Relaxed structures: monolayer ZrSe2 on Tl(0001)

The learned potential PET-MAD placed the sheet on the contact. DFT then relaxed the sheet and the contact's outer planes.

The sheet on a slab of the contact (Se32Tl76Zr16), relaxed in r2SCAN+rVV10:
124
Lattice="15.1692 0 0 -7.5846 13.1369 0 0 0 28.6147" pbc="T T F"
Tl 1.996 0.231 7.195
Tl 7.984 0.922 7.195
Tl 13.972 1.613 7.195
Tl 4.79 2.305 7.195
Tl 10.778 2.996 7.195
Tl 1.597 3.688 7.195
Tl 7.585 4.379 7.195
Tl -1.597 5.07 7.195
Tl 4.391 5.762 7.195
Tl 10.379 6.453 7.195
Tl 1.198 7.145 7.195
Tl 7.185 7.836 7.195
Tl -1.996 8.527 7.195
Tl 3.992 9.219 7.195
Tl -5.19 9.91 7.195
Tl 0.798 10.602 7.195
Tl 6.786 11.293 7.195
Tl -2.395 11.985 7.195
Tl 3.593 12.676 7.195
Tl 0 0 9.934
Tl 5.988 0.691 9.934
Tl 11.976 1.383 9.934
Tl 2.794 2.074 9.934
Tl 8.782 2.766 9.934
Tl -0.399 3.457 9.934
Tl 5.589 4.149 9.934
Tl 11.576 4.84 9.934
Tl 2.395 5.531 9.934
Tl 8.383 6.223 9.934
Tl -0.798 6.914 9.934
Tl 5.189 7.606 9.934
Tl -3.992 8.297 9.934
Tl 1.996 8.988 9.934
Tl 7.984 9.68 9.934
Tl -1.198 10.371 9.934
Tl 4.79 11.063 9.934
Tl -4.391 11.754 9.934
Tl 1.597 12.446 9.934
Tl 1.996 0.231 12.568
Tl 7.984 0.922 12.568
Tl 13.972 1.613 12.568
Tl 4.79 2.305 12.568
Tl 10.778 2.996 12.568
Tl 1.597 3.688 12.568
Tl 7.585 4.379 12.568
Tl -1.597 5.07 12.568
Tl 4.391 5.762 12.568
Tl 10.379 6.453 12.568
Tl 1.198 7.145 12.568
Tl 7.185 7.836 12.568
Tl -1.996 8.527 12.568
Tl 3.992 9.219 12.568
Tl -5.19 9.91 12.568
Tl 0.798 10.602 12.568
Tl 6.786 11.293 12.568
Tl -2.395 11.985 12.568
Tl 3.593 12.676 12.568
Tl 5.925 0.722 15.333
Tl 8.773 2.705 15.319
Tl 5.616 4.186 15.325
Tl -0.824 6.926 15.294
Tl 7.92 9.642 15.334
Tl 4.765 11.118 15.342
Tl -7.538 13.119 15.324
Tl 11.984 1.381 15.407
Tl -0.434 3.45 15.397
Tl 11.551 4.862 15.397
Tl 2.351 5.497 15.385
Tl 8.404 6.196 15.444
Tl 5.16 7.616 15.428
Tl -4.008 8.322 15.415
Tl 2.003 8.962 15.375
Tl -1.173 10.377 15.38
Tl -4.411 11.724 15.393
Tl 2.789 2.099 15.477
Tl 1.555 12.426 15.471
Se 3.054 0.234 18.351
Se 6.851 0.24 18.36
Se 10.648 0.244 18.352
Se 14.423 0.245 18.368
Se 1.162 3.529 18.353
Se 4.949 3.52 18.364
Se 8.743 3.529 18.368
Se 12.535 3.521 18.35
Se -0.736 6.806 18.381
Se 3.06 6.811 18.353
Se 6.84 6.814 18.353
Se 10.64 6.801 18.352
Se -2.636 10.094 18.35
Se 1.152 10.096 18.353
Se 4.952 10.083 18.362
Se 8.753 10.098 18.365
Zr -0.735 2.435 19.971
Zr 3.051 2.426 19.966
Zr 6.847 2.428 19.974
Zr 10.643 2.43 19.973
Zr -2.638 5.707 19.973
Zr 1.168 5.712 19.975
Zr 4.949 5.714 19.973
Zr 8.741 5.72 19.968
Zr -4.527 8.992 19.968
Zr -0.741 9.004 19.973
Zr 3.05 9 19.969
Zr 6.853 8.996 19.973
Zr -6.425 12.288 19.973
Zr -2.633 12.28 19.97
Zr 1.163 12.283 19.965
Zr 4.947 12.278 19.973
Se 1.159 1.337 21.523
Se 4.948 1.333 21.519
Se 8.745 1.333 21.52
Se 12.538 1.335 21.52
Se -0.736 4.621 21.522
Se 3.058 4.614 21.523
Se 6.848 4.621 21.52
Se 10.634 4.62 21.522
Se -2.634 7.902 21.521
Se 1.158 7.905 21.52
Se 4.949 7.905 21.518
Se 8.746 7.904 21.523
Se -4.529 11.184 21.517
Se -0.735 11.192 21.52
Se 3.052 11.187 21.522
Se 6.847 11.188 21.52

The sheet on a slab of the contact (Se32Tl95Zr16), relaxed in r2SCAN+rVV10:
143
Lattice="15.1692 0 0 -7.5846 13.1369 0 0 0 31.4452" pbc="T T F"
Tl 0 0 7.393
Tl 5.988 0.691 7.393
Tl 11.976 1.383 7.393
Tl 2.794 2.074 7.393
Tl 8.782 2.766 7.393
Tl -0.399 3.457 7.393
Tl 5.589 4.149 7.393
Tl 11.576 4.84 7.393
Tl 2.395 5.531 7.393
Tl 8.383 6.223 7.393
Tl -0.798 6.914 7.393
Tl 5.189 7.606 7.393
Tl -3.992 8.297 7.393
Tl 1.996 8.988 7.393
Tl 7.984 9.68 7.393
Tl -1.198 10.371 7.393
Tl 4.79 11.063 7.393
Tl -4.391 11.754 7.393
Tl 1.597 12.446 7.393
Tl 1.996 0.231 10.094
Tl 7.984 0.922 10.094
Tl 13.972 1.613 10.094
Tl 4.79 2.305 10.094
Tl 10.778 2.996 10.094
Tl 1.597 3.688 10.094
Tl 7.585 4.379 10.094
Tl -1.597 5.07 10.094
Tl 4.391 5.762 10.094
Tl 10.379 6.453 10.094
Tl 1.198 7.145 10.094
Tl 7.185 7.836 10.094
Tl -1.996 8.527 10.094
Tl 3.992 9.219 10.094
Tl -5.19 9.91 10.094
Tl 0.798 10.602 10.094
Tl 6.786 11.293 10.094
Tl -2.395 11.985 10.094
Tl 3.593 12.676 10.094
Tl 0 0 12.702
Tl 5.988 0.691 12.702
Tl 11.976 1.383 12.702
Tl 2.794 2.074 12.702
Tl 8.782 2.766 12.702
Tl -0.399 3.457 12.702
Tl 5.589 4.149 12.702
Tl 11.576 4.84 12.702
Tl 2.395 5.531 12.702
Tl 8.383 6.223 12.702
Tl -0.798 6.914 12.702
Tl 5.189 7.606 12.702
Tl -3.992 8.297 12.702
Tl 1.996 8.988 12.702
Tl 7.984 9.68 12.702
Tl -1.198 10.371 12.702
Tl 4.79 11.063 12.702
Tl -4.391 11.754 12.702
Tl 1.597 12.446 12.702
Tl 1.996 0.231 15.352
Tl 7.984 0.922 15.352
Tl 13.972 1.613 15.352
Tl 4.79 2.305 15.352
Tl 10.778 2.996 15.352
Tl 1.597 3.688 15.352
Tl 7.585 4.379 15.352
Tl -1.597 5.07 15.352
Tl 4.391 5.762 15.352
Tl 10.379 6.453 15.352
Tl 1.198 7.145 15.352
Tl 7.185 7.836 15.352
Tl -1.996 8.527 15.352
Tl 3.992 9.219 15.352
Tl -5.19 9.91 15.352
Tl 0.798 10.602 15.352
Tl 6.786 11.293 15.352
Tl -2.395 11.985 15.352
Tl 3.593 12.676 15.352
Tl 5.956 0.705 18.098
Tl 8.773 2.742 18.082
Tl 5.604 4.17 18.092
Tl -0.803 6.915 18.052
Tl 7.946 9.666 18.103
Tl 4.778 11.105 18.119
Tl -7.559 13.127 18.088
Tl 11.972 1.39 18.166
Tl -0.419 3.445 18.17
Tl 11.57 4.859 18.171
Tl 2.372 5.512 18.165
Tl 8.4 6.209 18.215
Tl 5.184 7.613 18.167
Tl -3.999 8.317 18.181
Tl 2.016 8.971 18.157
Tl -1.177 10.358 18.154
Tl -4.399 11.736 18.166
Tl 1.564 12.439 18.245
Tl 2.798 2.088 18.252
Se 3.052 0.234 21.063
Se 6.849 0.245 21.07
Se 10.649 0.246 21.063
Se 14.424 0.244 21.077
Se 1.16 3.533 21.059
Se 4.951 3.521 21.072
Se 8.741 3.529 21.076
Se 12.535 3.525 21.06
Se -0.738 6.811 21.087
Se 3.057 6.813 21.062
Se 6.838 6.817 21.063
Se 10.64 6.803 21.06
Se -2.636 10.097 21.062
Se 1.15 10.098 21.062
Se 4.952 10.086 21.072
Se 8.75 10.101 21.075
Zr -0.736 2.436 22.685
Zr 3.052 2.43 22.679
Zr 6.847 2.432 22.695
Zr 10.64 2.433 22.688
Zr -2.637 5.713 22.69
Zr 1.163 5.716 22.689
Zr 4.95 5.715 22.686
Zr 8.74 5.72 22.683
Zr -4.527 8.996 22.682
Zr -0.74 9.005 22.691
Zr 3.049 9.002 22.685
Zr 6.85 9.001 22.691
Zr -6.428 12.288 22.693
Zr -2.633 12.285 22.687
Zr 1.162 12.287 22.68
Zr 4.949 12.28 22.691
Se 1.158 1.341 24.236
Se 4.946 1.337 24.237
Se 8.746 1.334 24.238
Se 12.537 1.338 24.236
Se -0.737 4.622 24.238
Se 3.056 4.616 24.236
Se 6.847 4.624 24.238
Se 10.634 4.622 24.237
Se -2.635 7.904 24.238
Se 1.157 7.906 24.238
Se 4.947 7.906 24.234
Se 8.746 7.905 24.236
Se -4.529 11.186 24.235
Se -0.735 11.195 24.236
Se 3.051 11.188 24.236
Se 6.846 11.189 24.242
